Relaxed structures from a DFT study of Al on Mo's site in free-standing monolayer 2H-MoTe2

They can include metastable forms and reference structures, such as a clean host or a free molecule. Learned potentials proposed many of the starting structures, and made any amorphous part.

A slab (AlMo35Te72, charge -1, net moment 4 μB), relaxed in r2SCAN+rVV10:
108
Lattice="21.2375 0 0 -10.6187 18.3922 0 0 0 20" pbc="T T F"
Te -1.775 5.198 8.146
Te 1.776 5.2 8.144
Te -7.006 14.258 8.145
Te 7.004 14.257 8.146
Te -5.23 17.333 8.145
Te 5.231 17.333 8.147
Te 7.076 2.036 8.21
Te 10.618 2.047 8.201
Te 14.161 2.036 8.21
Te 0.003 2.154 8.235
Te 5.3 5.113 8.209
Te 8.844 5.108 8.213
Te 12.392 5.108 8.213
Te 15.937 5.113 8.21
Te -3.544 8.193 8.204
Te -0.001 8.204 8.215
Te 3.543 8.193 8.205
Te 7.08 8.175 8.201
Te 10.618 8.181 8.213
Te 14.156 8.175 8.201
Te -5.298 11.229 8.205
Te -1.763 11.246 8.196
Te 1.762 11.245 8.197
Te 5.296 11.229 8.205
Te 8.841 11.248 8.21
Te 12.395 11.249 8.21
Te -3.516 14.293 8.215
Te -0.001 14.298 8.197
Te 3.515 14.293 8.216
Te -8.756 17.319 8.236
Te 8.756 17.316 8.238
Te -1.754 17.367 8.205
Te 1.753 17.367 8.205
Te 3.507 2.026 8.257
Te 17.729 2.026 8.258
Te 10.618 14.344 8.259
Al 0 0.001 9.991
Mo 10.618 0.008 10
Mo 5.323 3.076 10
Mo 8.852 3.056 10
Mo 12.385 3.056 10
Mo 15.914 3.074 10
Mo -1.787 3.274 9.999
Mo 1.788 3.279 9.999
Mo 7.07 6.141 10
Mo 10.618 6.133 10
Mo 14.166 6.14 10
Mo -3.523 6.157 10
Mo 0 6.154 10
Mo 3.523 6.158 10
Mo -1.778 9.22 10
Mo 1.776 9.22 10
Mo 5.315 9.195 10.001
Mo 8.837 9.201 10.001
Mo 12.399 9.201 10
Mo 15.922 9.194 10
Mo -3.524 12.245 10
Mo 3.523 12.246 10.001
Mo 10.618 12.247 10
Mo -7.05 12.265 10
Mo -0.001 12.263 10.001
Mo 7.048 12.264 10.001
Mo -8.677 15.209 9.999
Mo 8.674 15.206 10.001
Mo -5.292 15.318 10
Mo -1.747 15.324 10
Mo 1.746 15.324 10.001
Mo 5.29 15.317 10.001
Mo -6.888 18.304 9.999
Mo 6.89 18.305 10.001
Mo -3.526 18.367 10
Mo 3.525 18.367 10
Te 3.506 2.026 11.741
Te 17.731 2.027 11.742
Te 10.619 14.345 11.742
Te 7.075 2.036 11.79
Te 10.618 2.047 11.8
Te 14.161 2.036 11.791
Te 0.002 2.148 11.756
Te 5.299 5.113 11.791
Te 8.844 5.108 11.788
Te 12.392 5.108 11.788
Te 15.938 5.113 11.79
Te -3.544 8.192 11.796
Te -0.001 8.203 11.785
Te 3.543 8.193 11.796
Te 7.08 8.175 11.8
Te 10.618 8.181 11.788
Te 14.157 8.175 11.8
Te -5.298 11.229 11.796
Te -1.763 11.245 11.804
Te 1.762 11.245 11.805
Te 5.296 11.229 11.797
Te 8.841 11.249 11.791
Te 12.395 11.249 11.791
Te -3.517 14.293 11.785
Te -0.001 14.299 11.805
Te 3.515 14.293 11.786
Te -8.761 17.321 11.756
Te 8.758 17.318 11.76
Te -1.754 17.367 11.796
Te 1.753 17.367 11.796
Te -1.774 5.196 11.853
Te 1.775 5.199 11.855
Te -7.007 14.259 11.854
Te 7.005 14.257 11.856
Te -5.232 17.333 11.854
Te 5.231 17.333 11.854

A slab (AlMo35Te72, charge -1, net moment 2 μB), relaxed in HSE06:
108
Lattice="21.0747 0 0 -10.5374 18.2512 0 0 0 20" pbc="T T F"
Te -8.555 17.139 8.011
Te 8.555 17.139 8.011
Te 10.537 14.142 8.102
Te -5.162 17.214 8.136
Te 5.162 17.214 8.136
Te 7.016 2.033 8.244
Te 10.537 2.031 8.231
Te 14.059 2.033 8.244
Te 8.773 5.063 8.244
Te 12.302 5.063 8.244
Te -3.503 8.115 8.244
Te 3.503 8.116 8.244
Te 7.014 8.096 8.228
Te 10.537 8.092 8.216
Te 14.061 8.096 8.229
Te -5.246 11.13 8.2
Te -1.746 11.147 8.228
Te 1.745 11.147 8.228
Te 5.246 11.13 8.2
Te 8.764 11.122 8.195
Te 12.311 11.122 8.194
Te -6.975 14.14 8.158
Te 6.975 14.14 8.158
Te -3.487 14.177 8.214
Te 0 14.187 8.214
Te 3.487 14.177 8.214
Te -1.734 17.235 8.226
Te 1.734 17.235 8.226
Te 3.452 2.056 8.306
Te 17.623 2.056 8.305
Te -1.734 5.102 8.259
Te 1.734 5.103 8.259
Te 5.246 5.073 8.255
Te 15.829 5.073 8.255
Te 0 8.112 8.273
Te 0 1.939 8.542
Al 10.538 17.689 9.67
Mo 10.538 12.162 9.948
Mo 8.775 15.111 9.889
Mo 12.299 15.112 9.889
Mo 10.537 0.005 10.02
Mo 5.276 3.049 10.041
Mo 8.786 3.03 10.025
Mo 12.289 3.03 10.025
Mo 15.799 3.048 10.041
Mo -3.501 6.116 10.05
Mo 3.501 6.116 10.05
Mo 7.014 6.084 10.028
Mo 10.538 6.081 10.02
Mo 14.061 6.084 10.028
Mo -5.269 9.134 10.016
Mo -1.761 9.146 10.036
Mo 1.761 9.147 10.036
Mo 5.269 9.134 10.016
Mo 8.783 9.111 9.999
Mo 12.292 9.111 9.999
Mo -6.996 12.143 9.977
Mo 6.995 12.144 9.977
Mo -3.511 12.153 10.003
Mo 0 12.176 10.017
Mo 3.511 12.153 10.003
Mo -5.253 15.221 9.969
Mo -1.74 15.201 10.007
Mo 1.74 15.201 10.007
Mo 5.253 15.221 9.969
Mo -6.852 18.177 9.954
Mo -3.499 18.227 10.01
Mo 3.499 18.227 10.01
Mo 6.852 18.177 9.954
Mo -1.776 3.215 10.145
Mo 1.776 3.215 10.145
Mo 0 6.108 10.086
Te -8.76 17.266 11.625
Te 8.76 17.265 11.624
Te -7.046 14.2 11.731
Te 7.046 14.2 11.731
Te 10.537 14.204 11.712
Te 3.513 1.969 11.792
Te 7.029 2.01 11.808
Te 10.537 2.024 11.817
Te 14.045 2.009 11.808
Te 17.561 1.968 11.793
Te 5.265 5.074 11.824
Te 8.78 5.066 11.805
Te 12.295 5.066 11.806
Te 15.81 5.074 11.824
Te -3.526 8.148 11.824
Te 3.526 8.148 11.824
Te 7.031 8.12 11.8
Te 10.537 8.116 11.796
Te 14.044 8.12 11.8
Te 0 8.163 11.834
Te -5.274 11.163 11.797
Te -1.759 11.176 11.81
Te 1.759 11.176 11.81
Te 5.274 11.163 11.798
Te 8.787 11.164 11.754
Te 12.287 11.164 11.754
Te -3.521 14.192 11.772
Te 0 14.197 11.807
Te 3.521 14.192 11.771
Te -5.223 17.197 11.82
Te -1.747 17.226 11.801
Te 1.747 17.226 11.801
Te 5.223 17.196 11.82
Te -1.777 5.184 11.926
Te 1.777 5.184 11.926
Te 0 2.261 11.989

A slab (AlMo35Te72, charge -1, net moment 2 μB), relaxed in HSE06:
108
Lattice="21.0747 0 0 -10.5374 18.2512 0 0 0 20" pbc="T T F"
Te 3.52 2.033 8.227
Te 7.031 2.019 8.223
Te 10.539 2.029 8.211
Te 14.049 2.019 8.214
Te 17.581 2.022 8.235
Te 0.009 2.124 8.249
Te -1.761 5.133 8.166
Te 1.769 5.142 8.173
Te 5.261 5.084 8.224
Te 8.778 5.07 8.215
Te 12.294 5.069 8.217
Te 15.812 5.073 8.22
Te -3.515 8.125 8.21
Te 0 8.129 8.228
Te 3.514 8.137 8.202
Te 7.023 8.114 8.211
Te 10.535 8.117 8.22
Te 14.048 8.111 8.206
Te -5.258 11.142 8.214
Te 5.251 11.142 8.21
Te -1.751 11.157 8.203
Te 1.748 11.159 8.206
Te 8.768 11.159 8.215
Te 12.298 11.159 8.217
Te 6.955 14.144 8.151
Te -6.964 14.152 8.153
Te -3.495 14.188 8.226
Te 0.001 14.188 8.207
Te 3.496 14.188 8.224
Te -8.69 17.19 8.246
Te -5.204 17.214 8.177
Te -1.734 17.23 8.203
Te 1.742 17.232 8.208
Te 5.207 17.21 8.166
Te 10.54 14.223 8.257
Te 8.687 17.171 8.257
Al 0.016 0.005 10.003
Mo 10.54 0 10
Mo 8.791 3.041 10
Mo 12.295 3.035 10
Mo 15.797 3.041 9.999
Mo 5.282 3.053 10
Mo -1.796 3.199 9.999
Mo 1.824 3.205 10
Mo -3.495 6.106 10
Mo -0.009 6.088 10
Mo 3.498 6.138 10.001
Mo 7.027 6.095 10.001
Mo 10.536 6.083 10
Mo 14.052 6.093 9.999
Mo -1.766 9.146 10
Mo 1.768 9.147 10.001
Mo 5.266 9.126 10.001
Mo 8.769 9.132 10
Mo 12.305 9.127 10
Mo 15.8 9.117 10
Mo -6.999 12.172 9.999
Mo -3.497 12.152 10
Mo -0.003 12.166 10.001
Mo 3.498 12.155 10.001
Mo 6.987 12.165 10
Mo 10.532 12.15 9.999
Mo -8.628 15.095 9.998
Mo 8.617 15.072 9.999
Mo -5.268 15.194 9.999
Mo -1.733 15.211 10
Mo 1.739 15.209 10
Mo 5.264 15.203 10
Mo -6.859 18.234 9.999
Mo -3.475 18.216 10
Mo 3.495 18.228 9.999
Mo 6.854 18.212 9.999
Te 0.009 2.124 11.749
Te 10.541 14.223 11.741
Te 8.684 17.171 11.745
Te 3.52 2.032 11.772
Te 7.031 2.019 11.777
Te 10.539 2.029 11.789
Te 14.049 2.019 11.784
Te 17.581 2.023 11.762
Te -1.762 5.133 11.833
Te 1.769 5.142 11.828
Te 5.262 5.083 11.778
Te 8.779 5.07 11.786
Te 12.295 5.069 11.782
Te 15.812 5.073 11.779
Te -3.515 8.125 11.79
Te 0 8.129 11.773
Te 3.514 8.137 11.8
Te 7.024 8.114 11.79
Te 10.536 8.117 11.78
Te 14.048 8.111 11.793
Te -5.258 11.142 11.786
Te 5.251 11.142 11.791
Te -1.752 11.157 11.798
Te 1.748 11.159 11.796
Te 8.769 11.159 11.784
Te 12.298 11.159 11.782
Te 6.955 14.144 11.849
Te -6.964 14.153 11.845
Te -3.496 14.188 11.774
Te 0.001 14.188 11.794
Te 3.496 14.189 11.777
Te -8.691 17.19 11.751
Te -5.205 17.214 11.822
Te -1.734 17.23 11.797
Te 1.743 17.232 11.792
Te 5.206 17.21 11.833

A slab (AlMo35Te72, charge -1, net moment 4 μB), relaxed in HSE06:
108
Lattice="21.0747 0 0 -10.5374 18.2512 0 0 0 20" pbc="T T F"
Te -1.762 5.16 8.149
Te 1.762 5.16 8.149
Te -6.946 14.144 8.149
Te 6.947 14.145 8.149
Te -5.183 17.196 8.149
Te 5.185 17.197 8.15
Te 7.025 2.018 8.216
Te 10.537 2.03 8.205
Te 14.05 2.018 8.216
Te 0 2.143 8.248
Te 5.259 5.074 8.216
Te 8.777 5.068 8.219
Te 12.297 5.069 8.219
Te 15.815 5.075 8.216
Te -3.516 8.129 8.21
Te 0.001 8.139 8.221
Te 3.517 8.129 8.211
Te 7.026 8.112 8.206
Te 10.537 8.119 8.219
Te 14.049 8.112 8.206
Te -5.254 11.14 8.211
Te 5.255 11.141 8.211
Te -1.748 11.156 8.202
Te 1.749 11.157 8.202
Te 8.773 11.162 8.217
Te 12.303 11.161 8.216
Te -3.485 14.18 8.221
Te 0.001 14.186 8.202
Te 3.487 14.18 8.221
Te -8.677 17.179 8.247
Te -1.737 17.231 8.211
Te 1.738 17.232 8.211
Te 8.679 17.18 8.249
Te 3.484 2.01 8.27
Te 17.59 2.011 8.27
Te 10.538 14.233 8.272
Mo 10.538 0.008 9.999
Mo 8.786 3.03 9.999
Mo 12.288 3.031 9.999
Mo 5.29 3.054 10
Mo 15.784 3.054 10
Mo -1.775 3.259 10
Mo 1.774 3.26 10
Mo -3.495 6.111 9.999
Mo 0 6.108 9.999
Mo 3.495 6.111 9.999
Mo 7.017 6.095 9.999
Mo 10.537 6.085 9.999
Mo 14.058 6.095 9.999
Mo -1.762 9.148 9.999
Mo 1.763 9.148 9.999
Mo 5.275 9.122 9.999
Mo 8.768 9.13 9.999
Mo 12.307 9.129 9.999
Mo 15.8 9.121 9.999
Mo -3.494 12.149 9.999
Mo 3.495 12.149 9.999
Mo 10.538 12.146 10
Mo -6.991 12.168 9.999
Mo 0.001 12.166 9.999
Mo 6.992 12.169 10
Mo -8.597 15.085 10
Mo 8.598 15.086 10.001
Mo -5.244 15.196 9.999
Mo -1.731 15.203 9.999
Mo 1.732 15.203 9.999
Mo 5.246 15.196 10
Al -10.536 18.249 10.002
Mo -6.823 18.157 10
Mo -3.494 18.223 9.999
Mo 3.495 18.223 9.999
Mo 6.825 18.159 10.001
Te 3.484 2.01 11.73
Te 17.59 2.012 11.731
Te 10.538 14.233 11.729
Te 7.025 2.018 11.783
Te 10.537 2.03 11.793
Te 14.049 2.018 11.783
Te 0 2.142 11.752
Te 5.26 5.075 11.782
Te 8.777 5.068 11.779
Te 12.297 5.069 11.779
Te 15.815 5.075 11.783
Te -1.762 5.161 11.85
Te -3.516 8.13 11.788
Te 0 8.139 11.777
Te 3.517 8.129 11.788
Te 7.026 8.112 11.792
Te 10.537 8.118 11.779
Te 14.049 8.112 11.792
Te -5.254 11.14 11.788
Te 5.255 11.14 11.788
Te -1.748 11.156 11.796
Te 1.749 11.157 11.796
Te 8.773 11.161 11.783
Te 12.303 11.161 11.783
Te -3.485 14.179 11.777
Te 0.001 14.185 11.796
Te 3.487 14.18 11.778
Te -8.677 17.179 11.753
Te -1.737 17.231 11.787
Te 1.738 17.231 11.788
Te 8.678 17.179 11.754
Te 1.762 5.161 11.85
Te -6.945 14.144 11.851
Te 6.947 14.144 11.851
Te -5.182 17.195 11.85
Te 5.184 17.196 11.85

A slab (AlMo35Te72, charge -1), relaxed in HSE06:
108
Lattice="21.0747 0 0 -10.5374 18.2512 0 0 0 20" pbc="T T F"
Te 8.486 17.105 8.019
Te -8.569 17.186 8.007
Te 10.539 14.145 8.125
Te 5.233 11.12 8.239
Te 8.763 11.126 8.23
Te 12.314 11.127 8.234
Te 6.94 14.117 8.189
Te -6.998 14.168 8.191
Te 5.138 17.202 8.175
Te -5.192 17.251 8.208
Te 7.055 2.037 8.279
Te 10.558 2.032 8.277
Te 14.086 2.033 8.298
Te 3.536 2.101 8.251
Te -1.722 5.07 8.309
Te 1.748 5.094 8.317
Te 5.265 5.094 8.297
Te 8.793 5.074 8.275
Te 12.319 5.063 8.296
Te 15.844 5.056 8.309
Te -3.501 8.103 8.307
Te 0 8.104 8.32
Te 3.499 8.116 8.276
Te 7.019 8.105 8.271
Te 10.546 8.097 8.258
Te 14.068 8.095 8.272
Te -5.254 11.142 8.251
Te -1.757 11.146 8.273
Te 1.734 11.141 8.276
Te -3.503 14.192 8.261
Te -0.013 14.184 8.26
Te 3.467 14.167 8.253
Te -1.734 17.234 8.257
Te 1.731 17.233 8.28
Te 17.668 2.028 8.403
Te 0.039 1.949 8.541
Al 10.482 17.697 9.592
Mo 8.756 15.086 9.902
Mo 12.272 15.166 9.91
Mo 3.627 0.06 9.974
Mo 8.79 9.122 10.037
Mo 12.299 9.114 10.041
Mo 3.504 12.149 10.046
Mo 6.985 12.132 10.015
Mo -7.011 12.17 10.018
Mo -3.516 12.162 10.049
Mo 10.537 12.171 9.979
Mo -5.284 15.229 10.005
Mo 5.226 15.215 10.01
Mo 6.829 18.124 10.014
Mo -3.474 18.232 10.047
Mo 10.528 0.003 10.064
Mo 5.297 3.049 10.061
Mo 12.311 3.024 10.074
Mo 15.817 3.045 10.109
Mo 1.893 3.124 10.129
Mo 8.812 3.05 10.063
Mo -3.489 6.086 10.106
Mo -0.018 6.096 10.13
Mo 3.507 6.132 10.089
Mo 7.042 6.092 10.065
Mo 10.547 6.087 10.062
Mo 14.079 6.086 10.078
Mo -5.277 9.139 10.063
Mo -1.755 9.148 10.085
Mo 1.766 9.137 10.081
Mo 5.258 9.129 10.058
Mo -0.014 12.173 10.063
Mo -1.748 15.214 10.051
Mo 1.732 15.192 10.053
Mo 3.507 18.226 10.061
Mo -1.695 3.211 10.229
Te 8.725 17.217 11.626
Te -8.87 17.385 11.608
Te 10.532 14.221 11.734
Te 17.594 1.943 11.841
Te 7.054 2.02 11.835
Te 5.285 5.08 11.848
Te 12.305 5.069 11.848
Te 7.037 8.126 11.837
Te 10.542 8.123 11.836
Te -5.287 11.181 11.837
Te 5.267 11.155 11.84
Te 8.79 11.172 11.791
Te 12.283 11.175 11.791
Te -7.083 14.244 11.765
Te -3.544 14.213 11.809
Te 3.506 14.179 11.819
Te 7.03 14.188 11.763
Te -5.27 17.242 11.81
Te 1.738 17.222 11.841
Te 3.584 2.008 11.859
Te 10.547 2.026 11.859
Te 14.057 2.003 11.865
Te 1.787 5.123 11.921
Te 8.795 5.075 11.852
Te 15.819 5.071 11.883
Te -3.526 8.146 11.863
Te 3.524 8.141 11.875
Te 14.045 8.125 11.85
Te 0.007 8.152 11.879
Te -1.77 11.178 11.86
Te 1.751 11.17 11.851
Te -0.015 14.195 11.851
Te -1.755 17.228 11.854
Te 5.194 17.174 11.881
Te 0.054 2.206 11.969
Te -1.768 5.193 11.993

A slab (AlMo35Te72, charge -1), relaxed in HSE06:
108
Lattice="21.0747 0 0 -10.5374 18.2512 0 0 0 20" pbc="T T F"
Te 3.514 2.028 8.232
Te 7.029 2.015 8.222
Te 10.537 2.027 8.211
Te 14.047 2.017 8.217
Te 17.579 2.023 8.246
Te 0.003 2.129 8.249
Te -1.764 5.14 8.16
Te 1.766 5.142 8.171
Te 5.26 5.079 8.223
Te 8.777 5.067 8.216
Te 12.294 5.067 8.219
Te 15.811 5.075 8.22
Te -3.515 8.127 8.211
Te 0.002 8.13 8.226
Te 3.516 8.136 8.203
Te 7.024 8.112 8.209
Te 10.535 8.113 8.219
Te 14.048 8.11 8.208
Te -5.256 11.143 8.213
Te 5.255 11.142 8.207
Te -1.749 11.158 8.203
Te 1.751 11.159 8.205
Te 8.77 11.156 8.218
Te 12.301 11.155 8.218
Te -6.968 14.153 8.16
Te -3.495 14.187 8.225
Te 0.003 14.188 8.206
Te 3.502 14.189 8.228
Te 6.964 14.15 8.156
Te 10.54 14.213 8.247
Te -8.693 17.189 8.249
Te -5.202 17.208 8.173
Te -1.734 17.228 8.204
Te 1.741 17.231 8.208
Te 5.202 17.208 8.158
Te 8.687 17.183 8.26
Al 0.023 0.015 9.998
Mo 10.54 -0.001 10
Mo 5.281 3.048 10
Mo 8.789 3.036 10
Mo 12.291 3.031 10
Mo 15.792 3.046 10.001
Mo -1.795 3.218 10
Mo 1.817 3.208 9.999
Mo -3.496 6.109 10
Mo -0.012 6.092 10
Mo 3.498 6.134 10
Mo 7.025 6.094 10
Mo 10.535 6.081 10
Mo 14.052 6.093 10
Mo -1.763 9.148 10
Mo 1.769 9.148 10
Mo 5.27 9.127 10
Mo 8.771 9.128 10
Mo 12.303 9.124 10
Mo 15.8 9.121 10
Mo -6.996 12.167 10
Mo -3.495 12.151 10
Mo 0.001 12.167 10
Mo 3.503 12.152 10
Mo 6.989 12.167 10
Mo 10.536 12.151 10
Mo -8.647 15.087 10
Mo 8.64 15.069 10.001
Mo -5.267 15.193 10
Mo -1.732 15.208 10
Mo 1.739 15.209 10
Mo 5.274 15.211 10
Mo -6.852 18.22 10
Mo -3.476 18.213 10
Mo 3.495 18.222 10
Mo 6.835 18.202 10.001
Te 0.003 2.126 11.747
Te -8.695 17.189 11.749
Te 8.686 17.181 11.742
Te 3.513 2.028 11.767
Te 7.029 2.015 11.778
Te 10.537 2.027 11.79
Te 14.047 2.017 11.784
Te 17.58 2.023 11.756
Te -1.763 5.14 11.84
Te 1.766 5.141 11.828
Te 5.26 5.079 11.777
Te 8.777 5.067 11.784
Te 12.294 5.067 11.782
Te 15.811 5.076 11.781
Te -3.514 8.128 11.789
Te 0.002 8.13 11.773
Te 3.516 8.135 11.796
Te 7.024 8.112 11.791
Te 10.535 8.113 11.781
Te 14.048 8.111 11.793
Te -5.255 11.143 11.788
Te 5.255 11.142 11.792
Te -1.748 11.158 11.797
Te 1.751 11.159 11.795
Te 8.77 11.156 11.783
Te 12.301 11.155 11.783
Te -6.968 14.153 11.84
Te -3.495 14.187 11.775
Te 0.003 14.188 11.794
Te 3.502 14.189 11.772
Te 6.964 14.15 11.844
Te 10.54 14.213 11.753
Te -5.202 17.209 11.828
Te -1.734 17.228 11.796
Te 1.741 17.23 11.793
Te 5.201 17.207 11.843

A slab (AlMo35Te72, charge -2, net moment 1 μB), relaxed in r2SCAN+rVV10:
108
Lattice="21.2375 0 0 -10.6187 18.3922 0 0 0 20" pbc="T T F"
Te -7.004 14.262 8.14
Te 7.007 14.262 8.141
Te 3.541 2.043 8.219
Te 7.083 2.034 8.216
Te 10.621 2.043 8.208
Te 14.159 2.034 8.215
Te 17.703 2.041 8.222
Te 0.002 2.117 8.245
Te 5.302 5.12 8.219
Te 8.849 5.111 8.209
Te 12.394 5.111 8.21
Te 15.94 5.119 8.218
Te -1.775 5.166 8.166
Te 1.779 5.165 8.168
Te -3.536 8.194 8.197
Te 0.002 8.187 8.221
Te 3.54 8.194 8.197
Te 7.08 8.181 8.204
Te 10.621 8.187 8.216
Te 14.161 8.181 8.203
Te -5.291 11.232 8.207
Te -1.76 11.243 8.196
Te 1.763 11.243 8.197
Te 5.294 11.232 8.207
Te 8.843 11.258 8.211
Te 12.398 11.258 8.211
Te -3.517 14.299 8.217
Te 0.001 14.296 8.2
Te 3.519 14.298 8.216
Te -8.758 17.325 8.246
Te -5.247 17.347 8.175
Te 5.249 17.345 8.173
Te 8.762 17.326 8.248
Te -1.749 17.362 8.196
Te 1.752 17.362 8.197
Te 10.62 14.361 8.266
Al 0.004 0.007 9.994
Mo 5.317 3.07 10
Mo 8.856 3.065 10
Mo 12.387 3.063 10
Mo 15.924 3.07 10
Mo -1.827 3.212 9.998
Mo 1.834 3.208 9.998
Mo 0.001 6.132 9.999
Mo 7.084 6.145 10
Mo 10.621 6.134 10
Mo 14.16 6.145 10
Mo -3.517 6.175 10
Mo 3.521 6.177 10
Mo -5.304 9.195 10
Mo -1.778 9.219 10
Mo 1.782 9.218 10
Mo 5.306 9.194 10
Mo 8.839 9.21 10
Mo 12.403 9.21 10
Mo -3.517 12.249 10
Mo 3.52 12.25 10
Mo -7.043 12.271 10
Mo 0.001 12.258 10
Mo 7.046 12.27 10
Mo 10.62 12.258 10
Mo -8.663 15.215 10
Mo 8.666 15.214 10
Mo -5.299 15.309 10
Mo -1.744 15.328 10
Mo 1.748 15.326 10
Mo 5.3 15.308 10
Mo -6.916 18.38 9.999
Mo -3.501 18.356 10
Mo 0.001 18.386 10
Mo 3.506 18.357 10
Mo 6.918 18.374 10
Te 0.002 2.11 11.746
Te 10.62 14.361 11.735
Te -8.763 17.327 11.749
Te 3.539 2.043 11.78
Te 7.083 2.034 11.783
Te 10.621 2.043 11.792
Te 14.159 2.034 11.784
Te 17.704 2.042 11.777
Te 5.302 5.119 11.781
Te 8.849 5.111 11.79
Te 12.394 5.111 11.789
Te 15.94 5.119 11.781
Te -1.775 5.165 11.832
Te 1.779 5.163 11.83
Te -3.536 8.194 11.802
Te 0.002 8.186 11.778
Te 3.539 8.194 11.803
Te 7.08 8.181 11.796
Te 10.621 8.187 11.784
Te 14.161 8.181 11.796
Te -5.291 11.232 11.792
Te -1.76 11.243 11.804
Te 1.763 11.243 11.803
Te 5.294 11.232 11.793
Te 8.843 11.258 11.789
Te 12.398 11.258 11.789
Te -3.517 14.299 11.783
Te 0.001 14.296 11.8
Te 3.519 14.298 11.784
Te -5.248 17.347 11.825
Te 5.249 17.345 11.827
Te 8.764 17.326 11.751
Te -1.749 17.362 11.804
Te 1.752 17.362 11.803
Te -7.004 14.262 11.86
Te 7.007 14.262 11.859

A slab (AlMo35Te72, charge -2, net moment 1 μB), relaxed in r2SCAN+rVV10:
108
Lattice="21.2375 0 0 -10.6187 18.3922 0 0 0 20" pbc="T T F"
Te 8.674 17.269 8.011
Te 6.996 14.231 8.073
Te 5.205 17.335 8.074
Te 7.061 2.038 8.241
Te 10.607 2.043 8.196
Te 14.158 2.039 8.176
Te 17.739 2.078 8.191
Te 1.773 5.105 8.243
Te 5.295 5.095 8.241
Te 8.842 5.104 8.206
Te 12.393 5.11 8.192
Te 15.946 5.124 8.191
Te -1.757 5.168 8.182
Te -3.532 8.192 8.191
Te 0.006 8.173 8.224
Te 3.533 8.167 8.201
Te 7.073 8.164 8.196
Te 10.622 8.178 8.192
Te 14.165 8.178 8.185
Te -5.291 11.237 8.192
Te -1.768 11.24 8.189
Te 1.751 11.227 8.182
Te 5.282 11.211 8.168
Te 8.846 11.242 8.175
Te 12.411 11.247 8.19
Te -7.021 14.287 8.181
Te -3.537 14.31 8.224
Te -0.02 14.295 8.182
Te 3.494 14.278 8.156
Te 10.67 14.324 8.191
Te -5.31 17.374 8.243
Te -1.779 17.367 8.201
Te 1.732 17.36 8.167
Te 3.515 2.029 8.302
Te -0.038 2.055 8.36
Te -8.856 17.332 8.359
Mo 8.733 15.246 9.846
Mo 6.951 18.334 9.846
Mo 7.037 12.256 9.948
Mo 5.284 15.311 9.91
Mo 3.513 18.358 9.948
Mo 8.856 3.065 10.004
Mo 12.39 3.058 9.974
Mo 15.925 3.068 9.96
Mo -1.82 3.247 10.048
Mo -0.004 6.143 10.032
Mo 7.083 6.137 10.004
Mo 10.621 6.132 9.985
Mo 14.166 6.139 9.979
Mo -3.524 6.169 9.992
Mo 3.536 6.166 10.025
Mo -5.306 9.198 9.984
Mo -1.773 9.217 9.995
Mo 1.779 9.212 9.998
Mo 5.302 9.196 9.986
Mo 8.842 9.201 9.974
Mo 12.4 9.199 9.979
Mo -3.522 12.249 9.995
Mo 3.522 12.246 9.964
Mo -7.039 12.256 9.992
Mo -0.004 12.258 9.985
Mo 10.619 12.257 9.96
Mo -8.714 15.193 10.048
Mo -5.299 15.316 10.031
Mo -1.751 15.327 9.998
Mo 1.748 15.319 9.963
Mo -3.51 18.371 10.025
Mo -0.003 18.385 9.986
Mo 5.313 3.067 10.052
Mo 1.813 3.162 10.103
Mo -6.972 18.381 10.103
Al 0.548 0.317 10.306
Te 8.979 17.445 11.435
Te 14.169 2.019 11.747
Te 17.695 1.97 11.712
Te 8.834 11.262 11.747
Te 3.542 14.306 11.733
Te 7.052 14.319 11.731
Te 10.554 14.34 11.711
Te 5.308 17.339 11.73
Te 7.105 2.039 11.814
Te 10.637 2.039 11.78
Te 5.318 5.133 11.814
Te 8.861 5.116 11.789
Te 12.399 5.104 11.767
Te 15.935 5.098 11.763
Te -3.546 8.198 11.788
Te 0.003 8.209 11.793
Te 3.547 8.208 11.805
Te 7.084 8.192 11.781
Te 10.62 8.186 11.766
Te 14.159 8.175 11.775
Te -5.292 11.223 11.787
Te -1.759 11.245 11.794
Te 1.772 11.255 11.782
Te 5.301 11.251 11.764
Te 12.382 11.252 11.764
Te -3.508 14.289 11.793
Te 0.015 14.298 11.782
Te -1.736 17.359 11.805
Te 1.776 17.356 11.765
Te 3.559 2.054 11.871
Te -1.801 5.213 11.866
Te 1.788 5.19 11.863
Te -7.004 14.226 11.866
Te -5.229 17.345 11.863
Te -0.033 2.284 11.989
Te -8.656 17.221 11.989
